Relaxed structures: P42/nmc ZrO2(100) on Ia-3 Lu2O3(110)

4 cells of ZrO2(100) on 1 of Lu2O3(110), with [021] along [1-1-1]; the film is strained by +0.7% and −1.6% in the plane and +0.0% along its normal. The learned potential PET-MAD placed the film on the substrate, for up to three pairs of terminations. DFT then relaxed up to 6 Å on each side of the interface, with the rest of the substrate held and the rest of the film rigid, and the same atoms of each slab alone.

The strained slab of P42/nmc ZrO2(100) alone (88 O and 44 Zr atoms), relaxed in r2SCAN+rVV10:
132
Lattice="8.8676 0 0 -2.9559 8.3605 0 0 0 32" pbc="T T F"
O 0.901 1.289 6.929
O 6.813 3.379 6.928
O 3.857 5.469 6.929
O 0.902 7.559 6.928
O 5.407 1.389 6.976
O 2.451 3.48 6.976
O -0.505 5.569 6.976
O 5.407 7.66 6.976
Zr 7.638 1.41 7.237
Zr 4.682 3.5 7.237
Zr 1.726 5.59 7.237
Zr -1.23 7.68 7.237
Zr 4.656 0.329 8.543
Zr 1.7 2.419 8.543
Zr -1.255 4.509 8.543
Zr 4.656 6.599 8.543
O 2.489 0.399 8.786
O 6.906 0.374 8.79
O -0.467 2.489 8.786
O 3.95 2.464 8.79
O 0.994 4.554 8.79
O 5.445 4.579 8.786
O -1.962 6.644 8.79
O 2.489 6.669 8.786
O 5.049 0.882 10.57
O 2.093 2.972 10.57
O -0.863 5.062 10.57
O 5.049 7.152 10.57
O 0.607 0.874 10.701
Zr 7.444 1.139 10.7
O 6.518 2.964 10.701
Zr 4.488 3.229 10.7
O 3.563 5.054 10.701
Zr 1.532 5.319 10.7
O 0.607 7.144 10.701
Zr -1.424 7.409 10.7
Zr 4.458 0.051 12.403
O 2.381 0.248 12.403
O 6.814 0.245 12.403
Zr 1.502 2.141 12.403
O -0.574 2.339 12.403
O 3.858 2.335 12.403
Zr -1.453 4.231 12.403
O 0.903 4.425 12.403
O 5.337 4.429 12.403
Zr 4.458 6.321 12.403
O -2.053 6.515 12.403
O 2.381 6.519 12.403
O 0.63 0.9 14.202
O 5.067 0.901 14.202
Zr 7.419 1.097 14.202
O 2.112 2.991 14.202
O 6.542 2.99 14.202
Zr 4.463 3.187 14.202
O -0.844 5.081 14.202
O 3.586 5.08 14.202
Zr 1.507 5.277 14.202
O 0.63 7.17 14.202
O 5.067 7.171 14.202
Zr -1.449 7.368 14.202
Zr 4.458 0.051 16
O 2.381 0.248 16
O 6.814 0.245 16
Zr 1.502 2.141 16
O -0.574 2.339 16
O 3.858 2.335 16
Zr -1.453 4.231 16
O 0.903 4.425 16
O 5.337 4.429 16
Zr 4.458 6.321 16
O -2.053 6.515 16
O 2.381 6.519 16
O 0.63 0.9 17.799
O 5.067 0.901 17.799
Zr 7.419 1.097 17.799
O 2.112 2.991 17.799
O 6.542 2.99 17.799
Zr 4.463 3.187 17.799
O -0.844 5.081 17.799
O 3.586 5.08 17.799
Zr 1.507 5.277 17.799
O 0.63 7.17 17.799
O 5.067 7.171 17.799
Zr -1.449 7.368 17.799
Zr 4.458 0.051 19.597
O 2.381 0.248 19.597
O 6.814 0.245 19.597
Zr 1.502 2.141 19.597
O -0.574 2.339 19.597
O 3.858 2.335 19.597
Zr -1.453 4.231 19.597
O 0.903 4.425 19.597
O 5.337 4.429 19.597
Zr 4.458 6.321 19.597
O -2.053 6.515 19.597
O 2.381 6.519 19.597
O 0.601 0.865 21.294
Zr 7.443 1.138 21.292
O 6.513 2.955 21.294
Zr 4.487 3.228 21.292
O 3.557 5.045 21.294
Zr 1.531 5.318 21.292
O 0.601 7.136 21.294
Zr -1.425 7.408 21.292
O 5.044 0.873 21.432
O 2.088 2.963 21.432
O -0.868 5.053 21.432
O 5.044 7.143 21.432
O 2.501 0.414 23.227
O 6.919 0.391 23.206
O -0.454 2.504 23.227
O 3.963 2.481 23.206
O 1.007 4.571 23.206
O 5.457 4.594 23.227
O -1.949 6.661 23.206
O 2.501 6.684 23.227
Zr 4.662 0.334 23.466
Zr 1.706 2.425 23.466
Zr -1.25 4.515 23.466
Zr 4.662 6.605 23.466
Zr 7.641 1.415 24.768
Zr 4.685 3.506 24.768
Zr 1.729 5.596 24.768
Zr -1.227 7.686 24.768
O 5.406 1.387 25.038
O 2.45 3.477 25.038
O -0.506 5.567 25.038
O 5.406 7.657 25.038
O 0.898 1.281 25.086
O 6.81 3.371 25.086
O 3.854 5.461 25.086
O 0.898 7.551 25.086

The interface (40 Lu, 148 O and 44 Zr atoms), relaxed in r2SCAN+rVV10:
232
Lattice="8.8676 0 0 -2.9559 8.3605 0 0 0 50.4" pbc="T T F"
O 0.826 4.126 6.899
O 3.718 2.289 6.983
Lu 4.181 0.213 7.129
O 6.438 5.718 7.121
O 2.374 6.754 7.14
Lu 1.488 2.146 7.303
Lu 4.46 6.322 7.34
O 2.187 0.006 7.523
O 8.203 1.874 7.49
Lu -1.201 4.028 7.481
Lu 1.667 5.172 8.571
O 5.077 0.771 8.91
O 3.911 5.049 8.882
Lu -1.661 7.018 8.901
O 5.08 7.588 8.853
Lu 4.254 2.891 8.986
O 6.369 3.281 9.149
O -0.438 5.22 9.138
Lu 7.225 1.225 9.245
O 1.996 2.998 9.181
O -0.718 8.261 10.501
O 1.968 6.208 10.579
Lu 4.228 6.411 10.628
O -0.435 2.232 10.774
Lu -1.466 4.191 10.845
O 6.359 6.129 10.92
Lu 1.472 8.357 10.86
Lu 1.685 1.959 11.073
O 3.935 2.155 11.08
O 6.63 0.071 11.185
Lu -1.282 7.177 12.431
O 6.361 3.132 12.507
O 3.927 5.407 12.515
O -0.449 5.082 12.592
Lu 7.586 1.322 12.671
O 1.985 3.361 12.75
Lu 1.674 5.503 12.671
O 0.832 0.77 12.835
O 0.832 7.595 12.827
Lu 4.238 3.274 12.911
Lu 7.194 4.319 14.241
O -2.252 6.504 14.246
O 3.788 8.356 14.161
O 3.659 1.77 14.396
Lu 1.478 2.09 14.481
Lu 4.434 6.27 14.481
O -0.704 2.41 14.566
O 2.252 6.037 14.716
Lu 1.674 8.222 14.721
O 5.079 4.185 14.801
Lu 7.586 0.906 16.051
O 2.123 3.41 16.127
O -0.832 4.946 16.135
O 0.971 0.819 16.212
Lu 4.238 2.858 16.291
Lu -1.674 7.038 16.291
O 4.941 7.134 16.447
O 0.449 7.459 16.37
O 5.463 1.048 16.455
Lu 1.282 5.364 16.531
O 5.208 4.094 17.781
O 7.896 2.046 17.866
Lu 1.282 2.229 17.861
O 2.507 6.411 18.016
Lu 4.434 0 18.101
Lu -1.478 4.18 18.101
O 3.405 1.95 18.186
Lu 4.63 6.132 18.341
O -1.985 6.315 18.336
O 0.703 4.267 18.421
O 0.981 1.206 19.729
Lu 4.639 2.988 19.675
O 5.466 0.891 19.842
O 0.449 7.325 19.763
Lu 7.594 1.307 19.892
Lu 1.667 5.513 19.935
O 4.929 7.531 20
O 6.752 3.396 20.053
O 3.775 4.944 20.072
Lu -1.682 7.441 20.154
O 0.841 4.174 21.431
Lu 4.239 0.141 21.508
O 3.732 2.343 21.522
O 6.587 5.942 21.617
Lu 1.532 2.1 21.663
Lu 4.396 6.244 21.722
O 2.216 6.588 21.844
O 8.209 1.798 21.922
Lu -1.268 4.036 21.921
O 2.131 0.023 22.039
Lu 1.58 5.029 23.421
O 5.074 7.452 23.425
O 5.021 0.754 23.487
O 3.827 5.051 23.466
Lu -1.663 7.087 23.529
O 2.017 2.861 23.619
O 6.527 3.207 23.588
O -0.555 5.275 23.619
Lu 7.186 1.051 23.676
Lu 4.305 2.92 23.654
O 1.993 6.288 25.139
Zr 4.353 6.174 25.211
O -0.817 8.235 25.221
O -0.591 1.843 25.275
Zr 7.372 4.219 25.34
O 6.451 6.103 25.331
Zr 4.527 0.033 25.505
O 3.649 1.934 25.472
O 0.655 4.054 25.532
O 5.046 4.075 25.489
O 3.632 8.218 25.503
Zr 1.546 2.2 25.561
O 6.878 3.232 27.121
Zr 1.464 5.29 27.1
O -0.673 5.446 27.129
O 3.667 5.57 27.083
Zr -1.465 7.349 27.101
Zr 7.488 1.021 27.152
O 0.906 1.197 27.237
O 5.328 1.2 27.185
Zr 4.494 3.108 27.163
O 2.397 3.331 27.187
O 0.872 7.46 27.186
O 5.371 7.494 27.244
O 0.614 4.006 28.906
O 5.039 4.015 28.92
Zr -1.46 4.188 28.946
Zr 4.44 6.284 28.929
O 3.575 1.884 28.992
O 8.024 1.897 28.981
Zr 1.5 2.104 29.008
O 2.073 6.085 28.98
O 6.518 6.051 29.005
O -0.846 8.14 28.954
O 3.575 8.176 28.96
Zr 1.495 8.344 28.997
Zr 7.397 1.038 30.752
O 0.885 1.232 30.752
O 5.32 1.236 30.752
Zr 4.441 3.128 30.752
O 2.364 3.326 30.752
O 6.797 3.322 30.752
Zr 1.485 5.218 30.752
O -0.592 5.416 30.752
O 3.841 5.412 30.752
Zr -1.471 7.308 30.752
O 0.885 7.503 30.752
O 5.32 7.506 30.752
O 3.568 1.887 32.551
O 8.006 1.888 32.551
Zr 1.49 2.085 32.551
O 0.612 3.977 32.551
O 5.05 3.979 32.551
Zr -1.466 4.175 32.551
O 2.094 6.069 32.551
O 6.524 6.067 32.551
Zr 4.446 6.265 32.551
O -0.862 8.159 32.551
O 3.568 8.158 32.551
Zr 1.49 8.355 32.551
Zr 7.397 1.038 34.349
O 0.885 1.232 34.349
O 5.32 1.236 34.349
Zr 4.441 3.128 34.349
O 2.364 3.326 34.349
O 6.797 3.322 34.349
Zr 1.485 5.218 34.349
O -0.592 5.416 34.349
O 3.841 5.412 34.349
Zr -1.471 7.308 34.349
O 0.885 7.503 34.349
O 5.32 7.506 34.349
O 3.568 1.887 36.147
O 8.006 1.888 36.148
Zr 1.49 2.085 36.148
O 0.612 3.977 36.147
O 5.05 3.979 36.148
Zr -1.466 4.175 36.148
O 2.094 6.069 36.148
O 6.524 6.067 36.147
Zr 4.446 6.265 36.148
O -0.862 8.159 36.148
O 3.568 8.158 36.147
Zr 1.49 8.355 36.148
Zr 7.397 1.038 37.946
O 0.885 1.232 37.946
O 5.32 1.236 37.946
Zr 4.441 3.128 37.946
O 2.364 3.326 37.946
O 6.797 3.322 37.946
Zr 1.485 5.218 37.946
O -0.592 5.416 37.946
O 3.841 5.412 37.946
Zr -1.471 7.308 37.946
O 0.885 7.503 37.946
O 5.32 7.506 37.946
Zr 4.469 0.035 39.641
O 3.539 1.853 39.643
Zr 1.514 2.125 39.641
O 0.583 3.943 39.643
Zr -1.442 4.215 39.641
O 6.495 6.033 39.643
Zr 4.469 6.306 39.641
O 3.539 8.123 39.643
O 7.983 1.86 39.781
O 5.027 3.95 39.781
O 2.071 6.04 39.781
O -0.885 8.13 39.781
O 0.989 1.378 41.555
O 5.44 1.401 41.576
O 2.484 3.492 41.576
O 6.901 3.468 41.555
O -0.472 5.582 41.576
O 3.945 5.558 41.555
O 0.989 7.648 41.555
O 5.44 7.672 41.576
Zr 7.6 1.322 41.815
Zr 4.644 3.412 41.815
Zr 1.688 5.502 41.815
Zr -1.267 7.592 41.815
Zr 4.668 0.313 43.117
Zr 1.712 2.403 43.117
Zr -1.244 4.493 43.117
Zr 4.668 6.583 43.117
O 6.793 0.178 43.435
O 2.432 0.284 43.387
O 3.837 2.268 43.435
O -0.524 2.374 43.387
O 0.881 4.359 43.435
O 5.388 4.464 43.387
O -2.075 6.449 43.435
O 2.432 6.554 43.387
